Relaxed structures from a DFT study of P at the coincidence interface of Ru(0001) with Ta-terminated WC-type TaN(0001)

They can include metastable forms and reference structures, such as a clean host or a free molecule. Learned potentials proposed many of the starting structures, and made any amorphous part.

A slab (N39PRu96Ta52), relaxed in r2SCAN with the first 42 atoms held:
188
Lattice="10.8172 0 0 -5.4086 9.368 0 0 0 34.49" pbc="T T F"
N 2.883 0.714 13.628
N 8.751 2.142 13.628
N 0.848 2.871 13.631
N 4.58 6.51 13.628
N -3.352 7.194 13.631
N 2.492 8.67 13.631
N 5.404 9.367 13.605
N 5.805 1.44 13.663
N 3.747 3.616 13.663
N 6.661 4.31 13.663
N -1.231 5.018 13.668
N 1.672 5.795 13.668
N -0.453 7.921 13.668
Ta 4.495 0.215 15.116
Ta 7.492 1 15.118
Ta -0.374 1.65 15.082
Ta 2.523 2.375 15.118
Ta 5.404 3.122 15.115
Ta 8.376 3.787 15.116
Ta 0.52 4.523 15.118
Ta 3.342 5.363 15.116
Ta 6.198 5.991 15.118
Ta -1.757 6.651 15.118
Ta 1.225 7.56 15.118
Ta 4.16 8.221 15.082
Ta -3.798 8.863 15.082
Ru 4.09 2.314 17.349
Ru 6.762 2.387 17.349
Ru 5.362 4.665 17.349
Ru 2.726 0.024 17.378
Ru 1.235 2.34 17.374
Ru 9.427 2.351 17.378
Ru 2.607 4.584 17.386
Ru -2.748 4.813 17.386
Ru 4.06 6.991 17.378
Ru -4.005 7.124 17.374
Ru 0.128 9.337 17.386
Ru 2.757 9.27 17.374
Ru 5.404 9.367 17.368
Ru -0.106 4.707 17.526
Ru 1.378 6.925 17.526
Ru -1.285 7.102 17.526
P 1.66 5.764 4.727
Ta 4.565 0.264 6.512
Ta 7.473 0.971 6.514
Ta -0.438 1.662 6.506
Ta 2.498 2.387 6.506
Ta 5.418 3.126 6.517
Ta 8.313 3.829 6.516
Ta 0.382 4.53 6.475
Ta 3.368 5.274 6.475
Ta 6.263 5.998 6.51
Ta -1.683 6.727 6.508
Ta 1.229 7.488 6.475
Ta 4.167 8.178 6.503
Ta -3.747 8.886 6.501
N 1.66 5.765 7.935
N 2.906 0.73 7.968
N 5.817 1.446 7.981
N 8.729 2.158 7.977
N 0.826 2.869 7.972
N 3.748 3.595 7.978
N 6.658 4.321 7.981
N -1.262 5.041 7.978
N 4.587 6.489 7.972
N -3.322 7.202 7.968
N -0.432 7.936 7.976
N 2.493 8.657 7.974
N 5.398 9.36 7.963
Ta 4.57 0.242 9.37
Ta 7.481 0.959 9.369
Ta -0.421 1.68 9.36
Ta 2.491 2.405 9.362
Ta 5.405 3.124 9.374
Ta 8.32 3.84 9.372
Ta 0.413 4.563 9.355
Ta 3.326 5.286 9.355
Ta 6.24 6.002 9.367
Ta -1.665 6.724 9.366
Ta 1.241 7.447 9.355
Ta 4.155 8.164 9.355
Ta -3.748 8.886 9.357
N 2.907 0.722 10.798
N 5.816 1.44 10.811
N 8.732 2.159 10.802
N 0.831 2.888 10.797
N 3.74 3.608 10.807
N 6.656 4.32 10.811
N -1.247 5.042 10.807
N 1.66 5.768 10.797
N 4.573 6.483 10.797
N -3.329 7.201 10.799
N -0.422 7.924 10.806
N 2.486 8.645 10.798
N 5.404 9.366 10.787
Ta 4.564 0.237 12.242
Ta 7.479 0.959 12.238
Ta -0.416 1.681 12.222
Ta 2.494 2.407 12.236
Ta 5.404 3.123 12.247
Ta 8.324 3.837 12.243
Ta 0.42 4.567 12.242
Ta 3.326 5.293 12.237
Ta 6.24 6 12.237
Ta -1.668 6.717 12.245
Ta 1.237 7.45 12.242
Ta 4.154 8.169 12.221
Ta -3.75 8.883 12.221
Ru 1.346 0.782 19.501
Ru 4.09 0.777 19.525
Ru 6.776 0.801 19.535
Ru 9.453 0.783 19.501
Ru -0.034 3.122 19.549
Ru 2.7 3.092 19.536
Ru 5.399 3.124 19.513
Ru 8.087 3.163 19.525
Ru 4.021 5.431 19.525
Ru 6.722 5.476 19.535
Ru -2.703 7.829 19.548
Ru 2.709 7.788 19.548
Ru 5.399 7.803 19.501
Ru 1.337 5.421 19.598
Ru -1.397 5.493 19.597
Ru 0.032 7.824 19.597
Ru 2.696 0.011 21.641
Ru 8.111 0.002 21.64
Ru 10.806 0 21.621
Ru 1.337 2.333 21.64
Ru 4.05 2.338 21.641
Ru 6.75 2.348 21.641
Ru 9.442 2.34 21.641
Ru 5.391 4.682 21.641
Ru 4.053 7.018 21.64
Ru 6.744 7.035 21.64
Ru 5.41 0.016 21.653
Ru -0.024 4.678 21.678
Ru 2.7 4.665 21.653
Ru 8.081 4.688 21.653
Ru -1.363 7.041 21.678
Ru 1.353 7.019 21.677
Ru 1.335 0.78 23.798
Ru 4.043 0.782 23.805
Ru 6.749 0.785 23.807
Ru 9.453 0.783 23.799
Ru -0.017 3.119 23.802
Ru 2.688 3.12 23.807
Ru 5.393 3.125 23.796
Ru 8.097 3.127 23.805
Ru -1.373 5.467 23.807
Ru 1.339 5.463 23.807
Ru 4.038 5.466 23.805
Ru 6.741 5.47 23.807
Ru -2.724 7.812 23.802
Ru -0.013 7.813 23.807
Ru 2.694 7.81 23.802
Ru 5.391 7.811 23.798
Ru 2.686 0.004 25.942
Ru 5.39 0.004 25.942
Ru 8.097 0.001 25.941
Ru 10.799 0.002 25.942
Ru 1.332 2.343 25.941
Ru 4.04 2.345 25.942
Ru 6.741 2.344 25.942
Ru 9.446 2.342 25.942
Ru -0.018 4.684 25.945
Ru 2.688 4.685 25.942
Ru 5.391 4.684 25.942
Ru 8.093 4.685 25.942
Ru -1.371 7.029 25.945
Ru 1.336 7.028 25.945
Ru 4.041 7.028 25.942
Ru 6.742 7.03 25.941
Ru 1.335 0.784 27.987
Ru 4.041 0.787 27.988
Ru 6.742 0.783 27.989
Ru 9.446 0.783 27.987
Ru -0.02 3.125 27.986
Ru 2.686 3.127 27.989
Ru 5.39 3.125 27.99
Ru 8.091 3.125 27.988
Ru -1.372 5.468 27.986
Ru 1.334 5.465 27.986
Ru 4.041 5.464 27.988
Ru 6.744 5.466 27.989
Ru -2.721 7.81 27.986
Ru -0.016 7.81 27.986
Ru 2.687 7.808 27.986
Ru 5.392 7.808 27.987

A slab (N39PRu96Ta52), relaxed in r2SCAN with the first 42 atoms held:
188
Lattice="10.8172 0 0 -5.4086 9.368 0 0 0 34.49" pbc="T T F"
N 2.883 0.714 13.628
N 8.751 2.142 13.628
N 0.848 2.871 13.631
N 4.58 6.51 13.628
N -3.352 7.194 13.631
N 2.492 8.67 13.631
N 5.404 9.367 13.605
N 5.805 1.44 13.663
N 3.747 3.616 13.663
N 6.661 4.31 13.663
N -1.231 5.018 13.668
N 1.672 5.795 13.668
N -0.453 7.921 13.668
Ta 4.495 0.215 15.116
Ta 7.492 1 15.118
Ta -0.374 1.65 15.082
Ta 2.523 2.375 15.118
Ta 5.404 3.122 15.115
Ta 8.376 3.787 15.116
Ta 0.52 4.523 15.118
Ta 3.342 5.363 15.116
Ta 6.198 5.991 15.118
Ta -1.757 6.651 15.118
Ta 1.225 7.56 15.118
Ta 4.16 8.221 15.082
Ta -3.798 8.863 15.082
Ru 4.09 2.314 17.349
Ru 6.762 2.387 17.349
Ru 5.362 4.665 17.349
Ru 2.726 0.024 17.378
Ru 1.235 2.34 17.374
Ru 9.427 2.351 17.378
Ru 2.607 4.584 17.386
Ru -2.748 4.813 17.386
Ru 4.06 6.991 17.378
Ru -4.005 7.124 17.374
Ru 0.128 9.337 17.386
Ru 2.757 9.27 17.374
Ru 5.404 9.367 17.368
Ru -0.106 4.707 17.526
Ru 1.378 6.925 17.526
Ru -1.285 7.102 17.526
P 2.905 0.722 4.724
Ta 4.617 0.23 6.475
Ta 7.51 0.954 6.51
Ta -0.435 1.684 6.503
Ta 2.481 2.444 6.473
Ta 5.417 3.133 6.51
Ta 8.319 3.841 6.506
Ta 0.405 4.588 6.512
Ta 3.316 5.294 6.515
Ta 6.221 5.982 6.51
Ta -1.661 6.709 6.509
Ta 1.258 7.449 6.515
Ta 4.153 8.151 6.51
Ta -3.775 8.851 6.47
N 2.91 0.72 7.931
N 5.834 1.445 7.976
N 8.743 2.159 7.967
N 0.819 2.893 7.972
N 3.746 3.613 7.978
N 6.648 4.313 7.971
N -1.254 5.051 7.972
N 1.66 5.769 7.981
N 4.571 6.48 7.977
N -3.333 7.189 7.973
N -0.413 7.918 7.978
N 2.496 8.646 7.977
N 5.395 9.365 7.969
Ta -3.748 8.884 9.345
Ta 4.572 0.24 9.355
Ta 7.486 0.959 9.367
Ta -0.415 1.682 9.355
Ta 2.493 2.404 9.352
Ta 5.404 3.118 9.367
Ta 8.319 3.841 9.367
Ta 0.413 4.566 9.37
Ta 3.324 5.284 9.372
Ta 6.237 6 9.367
Ta -1.669 6.725 9.366
Ta 1.243 7.448 9.373
Ta 4.158 8.165 9.363
N 10.816 -0.001 10.787
N 2.908 0.721 10.788
N 5.816 1.439 10.806
N 8.734 2.161 10.798
N 0.833 2.886 10.797
N 3.742 3.604 10.807
N 6.656 4.318 10.807
N -1.25 5.042 10.807
N 1.66 5.768 10.811
N 4.575 6.483 10.802
N -3.33 7.201 10.798
N -0.424 7.926 10.807
N 2.488 8.648 10.802
Ta 4.563 0.237 12.237
Ta 7.479 0.96 12.237
Ta -0.415 1.681 12.221
Ta 2.495 2.406 12.232
Ta 5.404 3.121 12.245
Ta 8.324 3.836 12.241
Ta 0.42 4.567 12.246
Ta 3.326 5.292 12.243
Ta 6.24 5.999 12.237
Ta -1.669 6.717 12.245
Ta 1.237 7.451 12.247
Ta 4.155 8.169 12.223
Ta -3.749 8.884 12.217
Ru 1.352 0.782 19.501
Ru 4.096 0.775 19.524
Ru 6.782 0.8 19.535
Ru 9.459 0.782 19.501
Ru -0.028 3.121 19.549
Ru 2.706 3.091 19.535
Ru 5.405 3.123 19.513
Ru 8.092 3.162 19.525
Ru 4.027 5.429 19.525
Ru 6.728 5.475 19.535
Ru -2.697 7.828 19.548
Ru 2.714 7.786 19.548
Ru 5.405 7.802 19.501
Ru 1.343 5.42 19.597
Ru -1.391 5.492 19.597
Ru 0.038 7.822 19.596
Ru 2.706 0.009 21.641
Ru 8.121 0 21.64
Ru 1.347 2.331 21.64
Ru 4.06 2.336 21.641
Ru 6.76 2.346 21.641
Ru 9.453 2.338 21.641
Ru 5.401 4.68 21.641
Ru 4.063 7.016 21.64
Ru 6.755 7.033 21.64
Ru 5.407 9.366 21.621
Ru 5.421 0.014 21.652
Ru -0.014 4.676 21.678
Ru 2.711 4.663 21.652
Ru 8.091 4.685 21.653
Ru -1.353 7.039 21.678
Ru 1.363 7.017 21.677
Ru 1.349 0.777 23.798
Ru 4.058 0.779 23.805
Ru 6.764 0.782 23.807
Ru 9.467 0.78 23.799
Ru -0.002 3.117 23.802
Ru 2.703 3.117 23.807
Ru 5.408 3.122 23.796
Ru 8.112 3.124 23.805
Ru -1.358 5.464 23.807
Ru 1.354 5.46 23.807
Ru 4.053 5.463 23.805
Ru 6.756 5.467 23.807
Ru -2.709 7.809 23.802
Ru 0.002 7.81 23.807
Ru 2.708 7.807 23.802
Ru 5.406 7.808 23.798
Ru 2.704 0 25.942
Ru 5.408 0 25.942
Ru 1.35 2.339 25.941
Ru 4.058 2.342 25.942
Ru 6.759 2.341 25.942
Ru 9.464 2.339 25.942
Ru -0.001 4.681 25.945
Ru 2.706 4.682 25.942
Ru 5.409 4.681 25.941
Ru 8.111 4.681 25.942
Ru -4.057 7.027 25.941
Ru -1.354 7.026 25.945
Ru 1.354 7.024 25.945
Ru 4.058 7.025 25.942
Ru -5.409 9.366 25.942
Ru 2.706 9.366 25.941
Ru 1.354 0.78 27.987
Ru 4.06 0.783 27.988
Ru 6.761 0.779 27.989
Ru 9.466 0.779 27.987
Ru -0.001 3.122 27.986
Ru 2.705 3.123 27.989
Ru 5.409 3.122 27.99
Ru 8.11 3.121 27.988
Ru -1.353 5.464 27.986
Ru 1.354 5.461 27.986
Ru 4.06 5.46 27.988
Ru 6.764 5.463 27.989
Ru -2.702 7.807 27.986
Ru 0.004 7.807 27.986
Ru 2.706 7.804 27.986
Ru 5.411 7.804 27.987

A slab (N39PRu96Ta52), relaxed in r2SCAN with the first 42 atoms held:
188
Lattice="10.8172 0 0 -5.4086 9.368 0 0 0 34.49" pbc="T T F"
N 2.883 0.714 13.628
N 8.751 2.142 13.628
N 0.848 2.871 13.631
N 4.58 6.51 13.628
N -3.352 7.194 13.631
N 2.492 8.67 13.631
N 5.404 9.367 13.605
N 5.805 1.44 13.663
N 3.747 3.616 13.663
N 6.661 4.31 13.663
N -1.231 5.018 13.668
N 1.672 5.795 13.668
N -0.453 7.921 13.668
Ta 4.495 0.215 15.116
Ta 7.492 1 15.118
Ta -0.374 1.65 15.082
Ta 2.523 2.375 15.118
Ta 5.404 3.122 15.115
Ta 8.376 3.787 15.116
Ta 0.52 4.523 15.118
Ta 3.342 5.363 15.116
Ta 6.198 5.991 15.118
Ta -1.757 6.651 15.118
Ta 1.225 7.56 15.118
Ta 4.16 8.221 15.082
Ta -3.798 8.863 15.082
Ru 4.09 2.314 17.349
Ru 6.762 2.387 17.349
Ru 5.362 4.665 17.349
Ru 2.726 0.024 17.378
Ru 1.235 2.34 17.374
Ru 9.427 2.351 17.378
Ru 2.607 4.584 17.386
Ru -2.748 4.813 17.386
Ru 4.06 6.991 17.378
Ru -4.005 7.124 17.374
Ru 0.128 9.337 17.386
Ru 2.757 9.27 17.374
Ru 5.404 9.367 17.368
Ru -0.106 4.707 17.526
Ru 1.378 6.925 17.526
Ru -1.285 7.102 17.526
Ta 4.573 0.239 6.505
Ta 7.483 0.96 6.504
Ta -0.42 1.682 6.5
Ta 2.493 2.402 6.504
Ta 5.404 3.122 6.507
Ta 8.317 3.843 6.505
Ta 0.412 4.564 6.506
Ta 3.324 5.283 6.505
Ta 6.237 6.003 6.504
Ta -1.667 6.724 6.506
Ta 1.243 7.445 6.506
Ta 4.156 8.165 6.5
Ta -3.748 8.886 6.5
N 10.813 -0.001 7.963
N 2.909 0.721 7.968
N 5.819 1.441 7.972
N 8.732 2.162 7.968
N 0.829 2.884 7.968
N 3.741 3.603 7.972
N 6.653 4.322 7.972
N -1.252 5.043 7.972
N 1.66 5.765 7.972
N 4.573 6.484 7.968
N -3.332 7.204 7.968
N -0.421 7.926 7.972
N 2.49 8.647 7.968
Ta 4.571 0.24 9.365
Ta 7.483 0.96 9.362
Ta -0.419 1.681 9.356
Ta 2.493 2.403 9.362
Ta 5.404 3.122 9.367
Ta 8.318 3.841 9.365
Ta 0.413 4.564 9.366
Ta 3.325 5.285 9.365
Ta 6.237 6.003 9.362
Ta -1.668 6.723 9.366
Ta 1.242 7.446 9.366
Ta 4.155 8.167 9.356
Ta -3.748 8.886 9.356
N 10.813 -0.001 10.786
N 2.908 0.721 10.797
N 5.816 1.44 10.806
N 8.732 2.16 10.797
N 0.832 2.886 10.798
N 3.742 3.606 10.806
N 6.655 4.32 10.806
N -1.249 5.042 10.807
N 1.66 5.768 10.807
N 4.574 6.484 10.797
N -3.331 7.2 10.798
N -0.424 7.924 10.807
N 2.486 8.648 10.798
Ta 4.564 0.237 12.241
Ta 7.479 0.96 12.236
Ta -0.416 1.681 12.221
Ta 2.495 2.406 12.236
Ta 5.404 3.122 12.245
Ta 8.323 3.836 12.241
Ta 0.419 4.567 12.245
Ta 3.326 5.293 12.241
Ta 6.24 6 12.236
Ta -1.669 6.717 12.245
Ta 1.237 7.451 12.245
Ta 4.154 8.169 12.221
Ta -3.75 8.883 12.221
Ru 1.348 0.781 19.507
Ru 4.096 0.777 19.532
Ru 6.779 0.801 19.536
Ru 9.457 0.782 19.501
Ru -0.03 3.121 19.549
Ru 2.705 3.09 19.533
Ru 5.403 3.121 19.515
Ru 8.09 3.161 19.525
Ru 4.025 5.429 19.524
Ru 6.727 5.476 19.536
Ru 2.712 7.787 19.547
Ru 5.403 7.801 19.499
Ru 1.34 5.419 19.597
Ru -1.393 5.492 19.598
Ru -2.701 7.825 19.553
Ru 0.036 7.823 19.595
Ru 2.704 0.01 21.632
Ru 8.118 0.002 21.638
Ru 10.811 0 21.625
Ru 1.341 2.333 21.644
Ru 4.058 2.337 21.647
Ru 6.756 2.346 21.642
Ru 9.45 2.338 21.642
Ru 5.4 4.679 21.639
Ru 4.059 7.016 21.639
Ru 6.751 7.032 21.645
Ru 5.419 0.015 21.657
Ru -0.019 4.676 21.677
Ru 2.707 4.663 21.651
Ru 8.088 4.686 21.655
Ru -1.357 7.037 21.682
Ru 1.36 7.017 21.675
Ru 1.348 0.775 23.801
Ru 4.05 0.777 23.807
Ru 6.759 0.782 23.811
Ru 9.463 0.78 23.802
Ru -0.007 3.117 23.807
Ru 2.697 3.119 23.79
Ru 5.403 3.122 23.8
Ru 8.107 3.124 23.81
Ru -1.362 5.465 23.811
Ru 1.35 5.461 23.8
Ru 4.047 5.464 23.799
Ru 6.751 5.469 23.811
Ru -2.714 7.814 23.805
Ru -0.001 7.81 23.791
Ru 2.704 7.806 23.796
Ru 5.4 7.808 23.781
Ru 2.698 0.001 25.921
Ru 5.4 0 25.945
Ru 1.347 2.337 25.945
Ru 4.05 2.342 25.944
Ru 6.749 2.34 25.941
Ru 9.461 2.337 25.942
Ru -0.005 4.682 25.942
Ru 2.7 4.689 25.945
Ru 5.403 4.682 25.938
Ru 8.105 4.686 25.942
Ru -1.36 7.03 25.95
Ru 1.354 7.022 25.948
Ru 4.046 7.022 25.944
Ru 6.755 7.031 25.944
Ru 2.701 9.365 25.937
Ru 5.406 9.365 25.946
Ru 4.171 0.85 28.05
Ru 6.744 0.783 27.994
Ru 9.473 0.783 27.991
Ru -0.006 3.109 27.99
Ru 5.398 3.111 27.995
Ru 8.104 3.123 27.98
Ru 2.698 3.162 27.983
Ru -1.368 5.473 27.991
Ru 1.343 5.46 27.985
Ru 4.058 5.458 27.988
Ru 6.768 5.473 27.994
Ru -2.711 7.676 28.049
Ru 0.031 7.788 27.981
Ru 2.7 7.81 27.985
Ru 5.369 7.786 27.981
Ru 1.232 0.846 28.052
P 2.706 0.003 29.585

A slab (N39PRu95Ta52), relaxed in r2SCAN with the first 42 atoms held:
187
Lattice="10.8172 0 0 -5.4086 9.368 0 0 0 34.49" pbc="T T F"
N 2.883 0.714 13.628
N 8.751 2.142 13.628
N 0.848 2.871 13.631
N 4.58 6.51 13.628
N -3.352 7.194 13.631
N 2.492 8.67 13.631
N 5.404 9.367 13.605
N 5.805 1.44 13.663
N 3.747 3.616 13.663
N 6.661 4.31 13.663
N -1.231 5.018 13.668
N 1.672 5.795 13.668
N -0.453 7.921 13.668
Ta 4.495 0.215 15.116
Ta 7.492 1 15.118
Ta -0.374 1.65 15.082
Ta 2.523 2.375 15.118
Ta 5.404 3.122 15.115
Ta 8.376 3.787 15.116
Ta 0.52 4.523 15.118
Ta 3.342 5.363 15.116
Ta 6.198 5.991 15.118
Ta -1.757 6.651 15.118
Ta 1.225 7.56 15.118
Ta 4.16 8.221 15.082
Ta -3.798 8.863 15.082
Ru 4.09 2.314 17.349
Ru 6.762 2.387 17.349
Ru 5.362 4.665 17.349
Ru 2.726 0.024 17.378
Ru 1.235 2.34 17.374
Ru 9.427 2.351 17.378
Ru 2.607 4.584 17.386
Ru -2.748 4.813 17.386
Ru 4.06 6.991 17.378
Ru -4.005 7.124 17.374
Ru 0.128 9.337 17.386
Ru 2.757 9.27 17.374
Ru 5.404 9.367 17.368
Ru -0.106 4.707 17.526
Ru 1.378 6.925 17.526
Ru -1.285 7.102 17.526
P -1.254 5.038 4.727
Ta 4.563 0.25 6.515
Ta 7.466 0.941 6.51
Ta -0.414 1.667 6.502
Ta 2.507 2.407 6.514
Ta 5.401 3.108 6.517
Ta 8.286 3.809 6.476
Ta 0.457 4.556 6.475
Ta 3.35 5.279 6.512
Ta 6.222 6.006 6.507
Ta -1.681 6.767 6.475
Ta 1.254 7.458 6.509
Ta 4.156 8.166 6.501
Ta -3.755 8.912 6.506
N -1.251 5.043 7.936
N 10.81 0.009 7.963
N 2.908 0.726 7.977
N 5.816 1.438 7.98
N 8.729 2.147 7.972
N 0.837 2.876 7.974
N 3.746 3.603 7.981
N 6.642 4.32 7.978
N 1.675 5.771 7.976
N 4.583 6.482 7.968
N -3.342 7.214 7.972
N -0.418 7.936 7.978
N 2.484 8.64 7.968
Ta 4.569 0.239 9.372
Ta 7.481 0.959 9.367
Ta -0.421 1.684 9.355
Ta 2.494 2.406 9.369
Ta 5.407 3.121 9.374
Ta 8.318 3.84 9.355
Ta 0.415 4.565 9.355
Ta 3.328 5.285 9.37
Ta 6.241 6.004 9.362
Ta -1.669 6.724 9.355
Ta 1.242 7.444 9.366
Ta 4.156 8.167 9.357
Ta -3.749 8.889 9.36
N 10.812 0 10.787
N 2.907 0.722 10.802
N 5.817 1.439 10.811
N 8.731 2.162 10.797
N 0.83 2.888 10.798
N 3.743 3.607 10.811
N 6.658 4.32 10.807
N -1.249 5.042 10.798
N 1.66 5.767 10.806
N 4.575 6.485 10.798
N -3.329 7.2 10.797
N -0.424 7.922 10.807
N 2.487 8.646 10.799
Ta 4.564 0.236 12.243
Ta 7.479 0.96 12.237
Ta -0.417 1.682 12.221
Ta 2.494 2.407 12.238
Ta 5.405 3.122 12.247
Ta 8.324 3.837 12.237
Ta 0.419 4.567 12.242
Ta 3.326 5.293 12.242
Ta 6.241 6 12.236
Ta -1.669 6.716 12.242
Ta 1.237 7.45 12.245
Ta 4.154 8.169 12.221
Ta -3.75 8.883 12.222
Ru 1.351 0.782 19.499
Ru 4.094 0.774 19.526
Ru 6.784 0.799 19.537
Ru 9.458 0.783 19.499
Ru -0.028 3.12 19.549
Ru 2.705 3.091 19.534
Ru 5.405 3.125 19.515
Ru 8.091 3.162 19.523
Ru 4.027 5.429 19.523
Ru 6.726 5.475 19.533
Ru -2.698 7.829 19.547
Ru 2.714 7.787 19.548
Ru 5.404 7.804 19.515
Ru 1.342 5.42 19.597
Ru -1.392 5.492 19.598
Ru 0.037 7.823 19.595
Ru 1.347 2.333 21.638
Ru 4.059 2.336 21.639
Ru 6.758 2.347 21.639
Ru 9.45 2.338 21.639
Ru 4.062 7.016 21.638
Ru 6.753 7.034 21.637
Ru 5.406 9.367 21.618
Ru 2.706 0.009 21.654
Ru 5.42 0.015 21.651
Ru 8.122 0 21.654
Ru -0.015 4.676 21.675
Ru 2.71 4.662 21.651
Ru 5.401 4.682 21.655
Ru 8.089 4.685 21.652
Ru -1.354 7.041 21.676
Ru 1.362 7.018 21.675
Ru 1.34 0.776 23.796
Ru 4.056 0.779 23.806
Ru 6.764 0.781 23.808
Ru 9.474 0.778 23.797
Ru -0.004 3.113 23.8
Ru 2.703 3.117 23.799
Ru 5.406 3.124 23.796
Ru 8.109 3.124 23.796
Ru -1.363 5.467 23.805
Ru 1.355 5.462 23.803
Ru 4.049 5.471 23.802
Ru 6.756 5.476 23.805
Ru -2.716 7.806 23.801
Ru 0 7.812 23.798
Ru 2.713 7.802 23.801
Ru 5.405 7.809 23.805
Ru 5.408 0.006 25.939
Ru 1.352 2.348 25.936
Ru 4.062 2.339 25.938
Ru 6.753 2.339 25.939
Ru 9.46 2.349 25.938
Ru -0.003 4.681 25.918
Ru 2.697 4.675 25.938
Ru 5.408 4.688 25.941
Ru 8.116 4.675 25.939
Ru -1.345 7.025 25.941
Ru 1.343 7.022 25.942
Ru 4.095 7.044 25.948
Ru 6.72 7.049 25.949
Ru 5.408 9.324 25.949
Ru -2.712 9.366 25.942
Ru 2.711 9.363 25.942
Ru 1.347 0.822 27.961
Ru 4.069 0.79 27.994
Ru 6.749 0.783 27.994
Ru 9.473 0.818 27.96
Ru 0 3.137 27.974
Ru 2.705 3.123 27.975
Ru 5.408 3.111 27.995
Ru 8.109 3.12 27.975
Ru 4.021 5.446 27.961
Ru 6.798 5.448 27.962
Ru -1.342 5.458 27.974
Ru 1.34 5.453 27.975
Ru -2.672 7.783 27.96
Ru 0.002 7.808 27.973
Ru 2.674 7.779 27.96
